Relaxed surfaces of SnS2 (R-3m)

Miller indices refer to the conventional cell with roughly a = 3.7 Å, c = 17.9 Å. A slab's termination, or an adsorbate's site, needn't be the most stable one. Unless it was free, the lattice is the bulk crystal's, which may come from another functional.

A (0001) slab (6 S and 3 Sn atoms), relaxed in r2SCAN+rVV10:
9
Lattice="3.6613 0 0 -1.8307 3.1708 0 0 0 29.2465" pbc="T T F"
S 0 0 7.14
Sn 0 2.114 8.603
S 1.831 1.057 10.065
S 0 2.114 13.161
Sn 1.831 1.057 14.623
S 0 0 16.086
S 1.831 1.057 19.181
Sn 0 0 20.644
S 0 2.114 22.106
